Relaxed structures from a DFT study of interstitial H at the inversion domain boundary of the type IDB* on (10-10) in ZnO (P63mc)

They can include metastable forms and reference structures, such as a clean host or a free molecule. Learned potentials proposed many of the starting structures, and made any amorphous part.

A guest at one site (HO144Zn144, charge +1), relaxed in r2SCAN:
289
Lattice="9.7068 0 0 0 10.4233 0 0 0 33.7427" pbc="T T T"
O 3.26 3.195 0.845
O 6.447 3.195 0.845
Zn 0 5.36 0.83
Zn 3.238 5.18 0.871
Zn 6.469 5.18 0.871
O 0 8.37 0.865
O 3.245 8.376 0.865
O 6.462 8.376 0.865
Zn 0 10.346 0.89
Zn 3.264 10.338 0.861
Zn 6.443 10.339 0.861
O 0 3.285 1.212
O 1.632 0.522 1.809
O 8.076 0.522 1.809
O 4.854 0.584 1.809
Zn 4.854 2.559 1.816
O 1.624 5.8 1.812
O 4.854 5.779 1.814
O 8.083 5.8 1.812
Zn 1.633 7.787 1.821
Zn 4.854 7.754 1.823
Zn 8.074 7.787 1.821
Zn 1.814 2.44 1.853
Zn 7.894 2.44 1.853
H 0.001 3.563 2.149
O 1.61 3.188 3.658
O 4.854 3.187 3.672
O 8.097 3.188 3.658
Zn 1.633 5.183 3.698
Zn 4.854 5.169 3.695
Zn 8.075 5.183 3.698
O 1.619 8.389 3.683
O 4.854 8.407 3.673
O 8.089 8.389 3.684
Zn 1.62 10.358 3.717
Zn 4.854 10.385 3.694
Zn 8.087 10.358 3.717
O 0 0.584 4.609
O 3.234 0.599 4.608
O 6.473 0.599 4.608
Zn 0 2.549 4.638
Zn 3.238 2.572 4.633
Zn 6.469 2.572 4.633
O 0 5.786 4.603
O 3.241 5.8 4.615
O 6.466 5.8 4.615
Zn 0 7.762 4.623
Zn 3.244 7.776 4.624
Zn 6.463 7.776 4.624
O 0 3.217 6.472
O 3.235 3.222 6.476
O 6.473 3.222 6.476
Zn 0 5.199 6.508
Zn 3.237 5.203 6.515
Zn 6.47 5.203 6.515
O 0 8.425 6.47
O 3.237 8.432 6.473
O 6.47 8.432 6.473
Zn 0 10.404 6.514
Zn 3.237 10.412 6.508
Zn 6.47 10.412 6.508
O 1.618 0.597 7.4
O 4.854 0.6 7.4
O 8.089 0.597 7.4
Zn 1.618 2.626 7.405
Zn 4.854 2.629 7.404
Zn 8.089 2.626 7.405
O 1.616 5.808 7.401
O 4.854 5.811 7.406
O 8.091 5.808 7.401
Zn 1.619 7.838 7.401
Zn 4.854 7.841 7.404
Zn 8.088 7.838 7.401
Zn 1.618 0.64 9.383
Zn 4.854 0.641 9.382
Zn 8.089 0.64 9.383
O 1.618 2.668 9.357
O 4.854 2.669 9.357
O 8.09 2.668 9.357
Zn 1.617 5.854 9.383
Zn 4.854 5.855 9.387
Zn 8.09 5.854 9.383
O 1.618 7.881 9.355
O 4.854 7.882 9.358
O 8.089 7.881 9.355
O 0 0.038 10.28
O 3.236 0.038 10.28
O 6.471 0.038 10.28
Zn 0 3.27 10.28
Zn 3.236 3.271 10.279
Zn 6.472 3.271 10.28
O 0 5.249 10.281
O 3.235 5.25 10.281
O 6.472 5.25 10.281
Zn 0 8.481 10.278
Zn 3.235 8.482 10.279
Zn 6.472 8.482 10.279
O 0 2.645 12.145
O 3.236 2.645 12.145
O 6.472 2.645 12.145
O 0 7.857 12.144
O 3.236 7.857 12.145
O 6.472 7.857 12.145
Zn 0 0.671 12.161
Zn 3.236 0.671 12.161
Zn 6.471 0.671 12.161
Zn 0 5.883 12.161
Zn 3.236 5.883 12.162
Zn 6.472 5.883 12.162
O 1.618 0.037 13.077
O 4.854 0.037 13.077
O 8.089 0.037 13.077
Zn 1.618 3.27 13.083
Zn 4.854 3.27 13.082
Zn 8.089 3.27 13.083
O 1.618 5.248 13.077
O 4.854 5.248 13.077
O 8.089 5.248 13.077
Zn 1.618 8.482 13.082
Zn 4.854 8.482 13.082
Zn 8.09 8.482 13.082
O 1.618 2.641 14.945
O 4.854 2.641 14.945
O 8.089 2.641 14.945
O 1.618 7.852 14.945
O 4.854 7.852 14.945
O 8.089 7.852 14.945
Zn 1.618 0.663 14.95
Zn 4.854 0.663 14.95
Zn 8.089 0.663 14.95
Zn 1.618 5.875 14.95
Zn 4.854 5.875 14.95
Zn 8.089 5.875 14.95
O 0 0.035 15.878
O 3.236 0.035 15.878
O 6.471 0.035 15.878
Zn 0 3.268 15.879
Zn 3.236 3.268 15.88
Zn 6.471 3.268 15.88
O 0 5.246 15.877
O 3.236 5.246 15.877
O 6.471 5.246 15.877
Zn 0 8.48 15.879
Zn 3.236 8.48 15.879
Zn 6.471 8.48 15.879
Zn 0 0.664 17.745
Zn 3.236 0.664 17.745
Zn 6.471 0.664 17.745
O 0 2.642 17.746
O 3.236 2.642 17.746
O 6.471 2.642 17.746
Zn 0 5.876 17.745
Zn 3.236 5.876 17.745
Zn 6.471 5.876 17.745
O 0 7.854 17.746
O 3.236 7.854 17.746
O 6.471 7.854 17.746
O 1.618 0.038 18.679
O 4.854 0.038 18.679
O 8.089 0.038 18.679
Zn 1.618 3.272 18.674
Zn 4.854 3.272 18.675
Zn 8.089 3.272 18.674
O 1.618 5.25 18.678
O 4.854 5.25 18.678
O 8.089 5.25 18.678
Zn 1.618 8.484 18.674
Zn 4.854 8.484 18.674
Zn 8.089 8.484 18.674
Zn 1.618 0.67 20.543
Zn 4.854 0.671 20.543
Zn 8.089 0.67 20.543
O 1.618 2.649 20.547
O 4.854 2.649 20.548
O 8.089 2.649 20.547
Zn 1.618 5.882 20.541
Zn 4.854 5.882 20.541
Zn 8.089 5.882 20.541
O 1.618 7.861 20.547
O 4.854 7.861 20.547
O 8.089 7.861 20.547
O 0 0.047 21.48
O 3.236 0.047 21.48
O 6.472 0.047 21.48
Zn 0 3.285 21.463
Zn 3.235 3.285 21.463
Zn 6.472 3.285 21.463
O 0 5.259 21.477
O 3.236 5.259 21.477
O 6.472 5.259 21.477
Zn 0 8.496 21.464
Zn 3.236 8.497 21.464
Zn 6.472 8.497 21.464
Zn 0 0.675 23.346
Zn 3.235 0.675 23.347
Zn 6.472 0.675 23.347
O 0 2.654 23.343
O 3.234 2.654 23.343
O 6.473 2.654 23.343
Zn 0 5.888 23.343
Zn 3.235 5.888 23.343
Zn 6.472 5.888 23.343
O 0 7.867 23.344
O 3.236 7.868 23.344
O 6.472 7.868 23.344
Zn 1.617 3.259 24.242
Zn 4.854 3.26 24.236
Zn 8.09 3.259 24.242
Zn 1.618 8.472 24.242
Zn 4.854 8.473 24.241
Zn 8.09 8.472 24.242
O 1.617 0.076 24.27
O 4.854 0.077 24.27
O 8.09 0.076 24.27
O 1.618 5.286 24.264
O 4.854 5.286 24.26
O 8.089 5.286 24.264
Zn 1.616 0.037 26.226
Zn 4.854 0.037 26.226
Zn 8.091 0.037 26.226
O 1.615 3.221 26.224
O 4.854 3.22 26.217
O 8.092 3.221 26.224
Zn 1.618 5.251 26.219
Zn 4.854 5.251 26.215
Zn 8.09 5.251 26.219
O 1.617 8.432 26.223
O 4.854 8.433 26.221
O 8.09 8.432 26.223
Zn 0 2.611 27.118
Zn 3.237 2.61 27.105
Zn 6.471 2.61 27.105
O 0 5.843 27.147
O 3.237 5.845 27.141
O 6.47 5.845 27.141
Zn 0 7.824 27.116
Zn 3.236 7.825 27.113
Zn 6.471 7.825 27.113
O 0 0.632 27.159
O 3.234 0.631 27.154
O 6.473 0.631 27.154
O 0 3.215 29.025
O 3.239 3.222 29.004
O 6.468 3.222 29.004
Zn 0 5.192 28.996
Zn 3.242 5.198 28.991
Zn 6.465 5.198 28.991
O 0 8.431 29.014
O 3.235 8.431 29.01
O 6.472 8.431 29.01
Zn 0 10.403 29.009
Zn 3.233 10.403 29.005
Zn 6.474 10.403 29.005
O 4.854 0.604 29.946
Zn 1.635 2.585 29.902
Zn 4.854 2.579 29.91
Zn 8.072 2.585 29.902
O 1.621 5.814 29.935
O 4.854 5.82 29.942
O 8.087 5.814 29.935
Zn 1.62 7.792 29.917
Zn 4.854 7.798 29.92
Zn 8.087 7.792 29.917
O 1.616 0.611 29.963
O 8.092 0.611 29.963
O 1.625 3.204 31.824
O 4.854 3.199 31.792
O 8.082 3.204 31.824
Zn 1.636 5.191 31.785
Zn 4.854 5.178 31.794
Zn 8.071 5.191 31.785
O 1.623 8.402 31.808
O 4.854 8.407 31.807
O 8.084 8.402 31.808
Zn 1.636 10.367 31.805
Zn 4.854 10.38 31.795
Zn 8.071 10.367 31.805
Zn 0 2.483 32.503
Zn 3.259 2.554 32.722
Zn 6.448 2.554 32.722
O 0 5.798 32.708
O 3.238 5.791 32.746
O 6.469 5.791 32.746
Zn 0 7.793 32.717
Zn 3.243 7.768 32.732
Zn 6.464 7.768 32.732
O 0 0.585 32.772
O 3.238 0.582 32.753
O 6.469 0.582 32.753

A guest at one site (HO144Zn144, charge +1), relaxed in r2SCAN:
289
Lattice="9.7068 0 0 0 10.4233 0 0 0 33.7427" pbc="T T T"
H 1.043 3.517 0.196
O 0.259 3.267 0.723
O 6.491 3.194 0.849
O 3.218 3.184 0.87
Zn 3.237 5.179 0.884
Zn 6.453 5.183 0.866
Zn 9.672 5.355 0.902
O 0 8.372 0.875
O 3.245 8.387 0.87
O 6.469 8.396 0.87
Zn 0.021 10.349 0.87
Zn 3.263 10.356 0.87
Zn 6.471 10.364 0.862
O 1.631 0.535 1.825
O 4.869 0.597 1.804
O 8.115 0.588 1.796
Zn 4.851 2.572 1.8
O 1.62 5.803 1.823
O 4.85 5.789 1.817
O 8.055 5.798 1.832
Zn 1.636 7.791 1.825
Zn 4.857 7.769 1.82
Zn 8.074 7.794 1.823
Zn 7.931 2.497 1.9
Zn 1.75 2.456 1.967
O 1.643 3.209 3.723
O 4.879 3.198 3.662
O 8.128 3.207 3.661
Zn 1.632 5.194 3.707
Zn 4.864 5.181 3.7
Zn 8.095 5.196 3.718
O 1.631 8.395 3.689
O 4.866 8.418 3.673
O 8.1 8.411 3.68
Zn 1.637 10.36 3.729
Zn 4.872 10.395 3.688
Zn 8.111 10.379 3.703
O 0.016 0.601 4.612
O 3.256 0.606 4.61
O 6.494 0.611 4.599
Zn 0.021 2.569 4.649
Zn 6.485 2.582 4.632
O 0.009 5.808 4.619
O 3.251 5.81 4.619
O 6.477 5.813 4.62
Zn 0.009 7.782 4.63
Zn 3.258 7.784 4.628
Zn 6.476 7.789 4.624
Zn 3.282 2.578 4.653
Zn 6.486 0.001 6.503
O 0.012 3.232 6.484
O 3.258 3.235 6.49
O 6.49 3.234 6.472
Zn 0.012 5.214 6.521
Zn 3.25 5.216 6.519
Zn 6.482 5.217 6.52
O 0.011 8.442 6.477
O 3.249 8.443 6.476
O 6.483 8.445 6.473
Zn 0.013 10.42 6.518
Zn 3.253 10.422 6.513
O 1.634 0.611 7.4
O 4.872 0.612 7.4
O 8.101 0.61 7.401
Zn 1.635 2.64 7.409
Zn 4.876 2.641 7.414
Zn 8.102 2.639 7.412
O 1.631 5.821 7.407
O 4.866 5.823 7.41
O 8.101 5.822 7.408
Zn 1.631 7.851 7.405
Zn 4.867 7.854 7.407
Zn 8.099 7.852 7.406
Zn 4.864 0.649 9.385
Zn 8.097 0.649 9.386
Zn 1.628 0.651 9.385
O 1.628 2.678 9.361
O 4.865 2.677 9.364
O 8.097 2.677 9.363
Zn 1.627 5.865 9.389
Zn 4.863 5.866 9.392
Zn 8.098 5.866 9.39
O 1.627 7.892 9.359
O 4.863 7.893 9.361
O 8.097 7.892 9.36
O 0.01 0.047 10.281
O 3.246 0.048 10.281
O 6.481 0.047 10.283
Zn 0.01 3.28 10.284
Zn 3.246 3.28 10.284
Zn 6.482 3.28 10.288
O 0.009 5.259 10.284
O 3.245 5.259 10.284
O 6.481 5.259 10.285
Zn 0.009 8.491 10.282
Zn 3.244 8.492 10.283
Zn 6.48 8.491 10.285
O 0.006 2.652 12.148
O 3.242 2.652 12.148
O 0.006 7.864 12.147
O 3.241 7.864 12.147
O 6.477 7.864 12.149
Zn 0.006 0.678 12.163
Zn 3.242 0.678 12.163
Zn 6.477 0.678 12.165
O 6.477 2.652 12.151
Zn 0.006 5.89 12.166
Zn 3.242 5.89 12.166
Zn 6.477 5.89 12.167
O 1.624 0.042 13.078
O 4.859 0.042 13.079
O 8.096 0.042 13.078
Zn 1.624 3.276 13.086
Zn 4.859 3.276 13.087
Zn 8.096 3.276 13.088
O 1.624 5.254 13.079
O 4.859 5.254 13.08
O 8.096 5.254 13.08
Zn 1.623 8.488 13.086
Zn 4.859 8.488 13.087
Zn 8.095 8.488 13.086
O 1.62 2.644 14.947
O 4.856 2.644 14.948
O 8.092 2.644 14.948
O 1.62 7.856 14.947
O 4.856 7.856 14.948
O 8.092 7.856 14.947
Zn 1.621 0.666 14.953
Zn 4.856 0.666 14.954
Zn 8.092 0.666 14.954
Zn 1.621 5.878 14.954
Zn 4.856 5.878 14.955
Zn 8.092 5.878 14.955
O 0.003 0.036 15.879
O 3.238 0.036 15.879
O 6.474 0.036 15.879
Zn 0.003 3.27 15.883
Zn 3.238 3.27 15.883
Zn 6.474 3.27 15.883
O 0.003 5.248 15.879
O 3.238 5.248 15.879
O 6.474 5.248 15.879
Zn 0.003 8.482 15.883
Zn 3.238 8.482 15.883
Zn 6.474 8.482 15.883
Zn -0.001 0.664 17.748
Zn 3.235 0.664 17.748
Zn 6.471 0.664 17.748
O 3.235 2.641 17.748
O 6.47 2.641 17.748
O 9.706 2.641 17.748
Zn -0.001 5.876 17.748
Zn 3.235 5.875 17.748
Zn 6.471 5.875 17.748
O 3.235 7.853 17.748
O 6.47 7.853 17.748
O 9.706 7.853 17.748
O 1.617 0.036 18.68
O 4.853 0.036 18.68
O 8.088 0.036 18.68
Zn 1.616 3.271 18.676
Zn 4.852 3.271 18.677
Zn 8.088 3.271 18.677
O 1.617 5.248 18.679
O 4.853 5.248 18.68
O 8.088 5.248 18.68
Zn 1.617 8.482 18.677
Zn 4.852 8.482 18.677
Zn 8.088 8.482 18.677
Zn 1.613 0.666 20.545
Zn 4.849 0.667 20.545
Zn 8.085 0.666 20.545
O 1.612 2.644 20.547
O 4.849 2.645 20.548
O 8.085 2.645 20.548
Zn 1.613 5.878 20.544
Zn 4.849 5.878 20.544
Zn 8.085 5.878 20.544
O 1.613 7.856 20.548
O 4.849 7.856 20.548
O 8.085 7.856 20.548
O 3.231 0.042 21.48
O 6.467 0.042 21.481
O 9.703 0.042 21.481
Zn 3.23 3.28 21.464
Zn 6.467 3.279 21.466
Zn 9.702 3.279 21.466
O 3.231 5.254 21.478
O 6.467 5.254 21.479
O 9.703 5.254 21.48
Zn 3.231 8.491 21.465
Zn 6.467 8.492 21.466
Zn 9.702 8.491 21.466
Zn 3.227 0.667 23.347
Zn 6.464 0.668 23.349
Zn 9.7 0.668 23.348
O 3.225 2.647 23.341
O 6.464 2.647 23.344
O 9.699 2.647 23.344
Zn 3.227 5.881 23.345
Zn 6.465 5.88 23.346
Zn 9.699 5.88 23.347
O 3.227 7.86 23.344
O 6.464 7.86 23.344
O 9.699 7.859 23.345
Zn 1.61 3.251 24.243
Zn 4.843 3.252 24.237
Zn 8.082 3.251 24.242
Zn 1.61 8.463 24.244
Zn 4.846 8.463 24.242
Zn 8.082 8.463 24.244
O 1.61 0.067 24.269
O 4.845 0.067 24.267
O 8.082 0.067 24.269
O 1.611 5.278 24.266
O 4.846 5.279 24.263
O 8.082 5.278 24.266
Zn 1.606 0.026 26.226
Zn 4.839 0.026 26.224
Zn 8.079 0.026 26.226
O 1.604 3.21 26.223
O 4.834 3.21 26.216
O 8.078 3.209 26.223
Zn 1.606 5.24 26.222
Zn 4.84 5.24 26.219
Zn 8.076 5.24 26.223
O 1.606 8.421 26.223
O 4.841 8.422 26.221
O 8.078 8.421 26.223
O 6.459 0.62 27.149
Zn 3.222 2.601 27.114
Zn 6.452 2.599 27.099
Zn 9.696 2.599 27.114
O 3.224 5.833 27.148
O 6.458 5.833 27.146
O 9.695 5.832 27.149
Zn 3.225 7.814 27.116
Zn 6.458 7.813 27.113
Zn 9.696 7.813 27.116
O 3.223 0.621 27.154
O 9.696 0.62 27.155
O 3.218 3.209 29.013
O 6.437 3.211 28.993
O 9.694 3.202 29.018
Zn 3.225 5.184 28.998
Zn 6.45 5.186 28.997
Zn 9.691 5.177 28.996
O 3.222 8.42 29.013
O 6.457 8.417 29.011
O 9.695 8.418 29.014
Zn 3.222 10.392 29.004
Zn 6.453 10.389 28.998
Zn 9.697 10.392 29.006
O 8.074 0.596 29.947
Zn 1.611 2.578 29.922
Zn 4.834 2.57 29.919
Zn 8.049 2.571 29.875
O 1.602 5.799 29.943
O 4.837 5.808 29.949
O 8.073 5.799 29.94
Zn 1.607 7.778 29.918
Zn 4.84 7.786 29.926
Zn 8.075 7.775 29.912
O 1.605 0.601 29.957
O 4.84 0.593 29.951
O 1.581 3.185 31.843
O 4.825 3.19 31.808
O 8.031 3.199 31.774
Zn 1.601 5.181 31.791
Zn 4.833 5.169 31.799
Zn 8.07 5.182 31.796
O 1.615 8.381 31.809
O 4.841 8.396 31.814
O 8.069 8.374 31.805
Zn 1.63 10.347 31.794
Zn 8.047 10.335 31.781
Zn 4.841 10.369 31.8
Zn 9.609 2.424 32.514
O 9.687 0.516 32.737
O 6.462 0.577 32.748
Zn 3.23 2.539 32.728
Zn 6.434 2.548 32.714
O 6.453 5.785 32.748
O 9.689 5.795 32.748
Zn 3.231 7.756 32.74
Zn 6.452 7.762 32.738
Zn 9.696 7.783 32.724
O 3.225 0.571 32.755
O 3.215 5.776 32.756

A guest at one site (HO144Zn144, charge +1), relaxed in r2SCAN:
289
Lattice="9.7068 0 0 0 10.4233 0 0 0 33.7427" pbc="T T T"
O 3.27 8.408 0.842
O 9.674 8.408 0.842
Zn 3.271 10.381 0.838
Zn 9.673 10.381 0.838
O 0.008 3.185 0.871
O 3.228 3.185 0.871
O 6.471 3.202 0.871
Zn 3.241 5.165 0.859
Zn 6.471 5.179 0.858
Zn 9.702 5.166 0.859
O 6.472 8.409 0.861
Zn 6.472 10.385 0.851
Zn 1.618 2.444 1.662
Zn 1.618 7.861 1.672
O 1.618 0.493 1.808
O 4.859 0.597 1.804
O 8.084 0.597 1.804
Zn 4.859 2.572 1.79
Zn 8.084 2.572 1.789
O 1.618 5.834 1.785
O 4.848 5.788 1.814
O 8.094 5.788 1.814
Zn 4.868 7.763 1.785
Zn 8.076 7.763 1.785
H 1.619 3.907 3.62
O 1.619 2.943 3.66
O 4.842 3.19 3.673
O 8.102 3.19 3.673
Zn 4.855 5.17 3.678
Zn 8.088 5.171 3.678
Zn 1.619 5.988 3.688
O 1.618 8.262 3.673
O 4.884 8.418 3.651
O 8.059 8.418 3.651
Zn 1.619 10.306 3.677
Zn 4.883 10.393 3.66
Zn 8.061 10.393 3.66
O 0.006 0.511 4.612
O 3.231 0.511 4.613
O 6.472 0.612 4.616
Zn 6.472 2.586 4.61
O 6.472 5.792 4.612
O 3.268 5.854 4.636
O 9.675 5.854 4.635
Zn 6.472 7.763 4.614
Zn 3.334 2.464 4.668
Zn 9.61 2.464 4.667
Zn 3.34 7.878 4.673
Zn 9.604 7.878 4.673
O 0 3.212 6.462
O 3.238 3.212 6.462
O 6.472 3.224 6.469
Zn 3.24 5.195 6.516
Zn 6.472 5.204 6.51
Zn 9.705 5.195 6.515
O 3.241 8.437 6.52
O 6.472 8.43 6.467
O 9.703 8.437 6.519
Zn -0.001 10.415 6.545
Zn 3.238 10.415 6.545
Zn 6.472 10.415 6.504
O 1.619 0.611 7.412
O 4.861 0.608 7.407
O 8.084 0.608 7.407
Zn 1.619 2.638 7.409
Zn 4.864 2.639 7.415
Zn 8.081 2.639 7.415
O 1.619 5.795 7.406
O 4.854 5.805 7.411
O 8.09 5.805 7.411
Zn 1.619 7.823 7.422
Zn 4.873 7.835 7.426
Zn 8.071 7.835 7.426
Zn 4.857 0.648 9.393
Zn 8.088 0.648 9.394
Zn 1.619 0.654 9.4
O 1.619 2.681 9.359
O 4.855 2.676 9.363
O 8.09 2.676 9.363
Zn 1.619 5.848 9.397
Zn 4.855 5.852 9.398
Zn 8.089 5.852 9.398
O 1.619 7.875 9.37
O 4.858 7.88 9.373
O 8.087 7.88 9.372
O 0 0.042 10.284
O 3.238 0.041 10.284
O 6.473 0.042 10.288
Zn 0.001 3.274 10.292
Zn 3.237 3.274 10.292
Zn 6.473 3.273 10.294
O 0.001 5.251 10.29
O 3.237 5.251 10.29
O 6.472 5.251 10.291
Zn 0.001 8.485 10.291
Zn 3.236 8.485 10.291
Zn 6.472 8.487 10.3
Zn 0.001 0.671 12.172
Zn 3.238 0.671 12.172
Zn 6.473 0.673 12.175
O 0.002 2.645 12.151
O 3.237 2.645 12.15
O 6.473 2.646 12.153
Zn 0.001 5.886 12.175
Zn 3.237 5.886 12.175
Zn 6.473 5.884 12.176
O 0.001 7.859 12.152
O 3.237 7.859 12.152
O 6.473 7.858 12.158
O 1.619 0.037 13.081
O 4.854 0.037 13.083
O 8.091 0.037 13.083
Zn 1.619 3.271 13.093
Zn 4.854 3.271 13.094
Zn 8.091 3.271 13.094
O 1.619 5.248 13.083
O 4.854 5.248 13.084
O 8.091 5.248 13.084
Zn 1.619 8.482 13.094
Zn 4.854 8.483 13.097
Zn 8.091 8.483 13.097
Zn 1.619 0.662 14.96
Zn 4.855 0.662 14.962
Zn 8.091 0.662 14.962
O 1.619 2.639 14.95
O 4.855 2.639 14.951
O 8.091 2.639 14.951
Zn 1.619 5.874 14.962
Zn 4.855 5.874 14.963
Zn 8.091 5.874 14.963
O 1.619 7.851 14.951
O 4.854 7.851 14.953
O 8.091 7.851 14.953
O 0.002 0.032 15.882
O 3.237 0.032 15.882
O 6.473 0.032 15.882
Zn 0.002 3.266 15.89
Zn 3.237 3.266 15.89
Zn 6.473 3.266 15.89
O 0.002 5.243 15.883
O 3.237 5.243 15.883
O 6.473 5.244 15.883
Zn 0.002 8.478 15.891
Zn 3.236 8.478 15.891
Zn 6.473 8.478 15.891
Zn 0.002 0.66 17.755
Zn 3.237 0.66 17.755
Zn 6.473 0.66 17.755
O 0.001 2.638 17.751
O 3.237 2.638 17.751
O 6.473 2.638 17.751
Zn 0.001 5.872 17.756
Zn 3.237 5.872 17.756
Zn 6.473 5.872 17.756
O 0.002 7.849 17.751
O 3.237 7.849 17.751
O 6.473 7.849 17.752
O 1.619 0.033 18.681
O 4.855 0.033 18.681
O 8.09 0.033 18.681
Zn 1.619 3.267 18.684
Zn 4.855 3.267 18.684
Zn 8.09 3.267 18.684
O 1.619 5.244 18.682
O 4.855 5.244 18.682
O 8.09 5.244 18.682
Zn 1.619 8.479 18.684
Zn 4.855 8.479 18.684
Zn 8.09 8.479 18.684
Zn 1.619 0.664 20.55
Zn 4.855 0.664 20.55
Zn 8.09 0.664 20.55
O 1.619 2.642 20.551
O 4.855 2.642 20.551
O 8.09 2.642 20.551
Zn 1.619 5.876 20.551
Zn 4.855 5.876 20.551
Zn 8.09 5.876 20.551
O 1.619 7.853 20.55
O 4.855 7.853 20.551
O 8.09 7.853 20.551
O 0.001 0.039 21.48
O 3.237 0.039 21.48
O 6.473 0.04 21.48
Zn 0.001 3.277 21.472
Zn 3.237 3.277 21.472
Zn 6.472 3.277 21.472
O 0.001 5.251 21.481
O 3.237 5.251 21.481
O 6.473 5.251 21.481
Zn 0.001 8.489 21.472
Zn 3.237 8.489 21.472
Zn 6.472 8.489 21.472
O 0.001 2.646 23.346
O 3.237 2.646 23.346
O 6.472 2.646 23.346
O 0.002 7.857 23.345
O 3.236 7.857 23.345
O 6.472 7.857 23.346
Zn 0.001 0.667 23.351
Zn 3.237 0.667 23.351
Zn 6.472 0.667 23.351
Zn 0.001 5.878 23.352
Zn 3.237 5.878 23.352
Zn 6.472 5.878 23.352
Zn 1.619 3.25 24.25
Zn 4.854 3.25 24.249
Zn 8.091 3.25 24.249
Zn 1.619 8.461 24.248
Zn 4.854 8.462 24.247
Zn 8.091 8.462 24.247
O 1.619 0.066 24.266
O 4.854 0.066 24.265
O 8.09 0.066 24.265
O 1.619 5.277 24.268
O 4.854 5.277 24.267
O 8.09 5.277 24.267
Zn 1.619 0.032 26.226
Zn 4.853 0.032 26.225
Zn 8.091 0.032 26.225
O 1.619 3.214 26.225
O 4.853 3.215 26.224
O 8.091 3.215 26.224
Zn 1.619 5.243 26.228
Zn 4.854 5.243 26.227
Zn 8.09 5.243 26.227
O 1.619 8.426 26.223
O 4.853 8.426 26.222
O 8.091 8.426 26.222
O 0.001 0.629 27.147
O 3.236 0.629 27.147
O 6.472 0.629 27.144
Zn 0.001 2.609 27.122
Zn 3.236 2.609 27.122
Zn 6.472 2.609 27.119
O 0.001 5.84 27.149
O 3.236 5.84 27.149
O 6.472 5.84 27.147
Zn 0.001 7.82 27.119
Zn 3.236 7.82 27.119
Zn 6.472 7.82 27.114
O 0.001 3.222 29.013
O 3.236 3.222 29.013
O 6.472 3.224 29.009
Zn 0.001 5.196 29.005
Zn 3.236 5.196 29.005
Zn 6.472 5.197 29.002
O 0.002 8.434 29.01
O 3.236 8.434 29.01
O 6.472 8.436 29.004
Zn 0.001 10.408 29.002
Zn 3.236 10.408 29.002
Zn 6.472 10.409 28.999
O 1.619 0.611 29.945
O 4.855 0.615 29.94
O 8.089 0.615 29.94
Zn 1.619 2.589 29.923
Zn 4.856 2.592 29.921
Zn 8.088 2.592 29.921
O 1.619 5.825 29.947
O 4.854 5.825 29.945
O 8.089 5.825 29.945
Zn 1.619 7.803 29.921
Zn 4.857 7.802 29.914
Zn 8.087 7.802 29.914
O 1.618 3.208 31.812
O 4.86 3.212 31.809
O 8.084 3.212 31.809
Zn 1.618 5.184 31.795
Zn 4.859 5.189 31.796
Zn 8.085 5.189 31.795
O 1.618 8.418 31.813
O 4.859 8.424 31.799
O 8.085 8.424 31.799
Zn 1.619 10.396 31.794
Zn 4.857 10.4 31.789
Zn 8.087 10.4 31.789
O 0 0.604 32.74
O 3.237 0.604 32.74
O 6.472 0.6 32.744
Zn 3.244 2.581 32.709
Zn 6.472 2.576 32.729
Zn 9.699 2.581 32.709
Zn 3.247 7.776 32.698
Zn 6.472 7.792 32.719
Zn 9.696 7.776 32.698
O 0 5.801 32.751
O 3.236 5.801 32.751
O 6.472 5.814 32.751
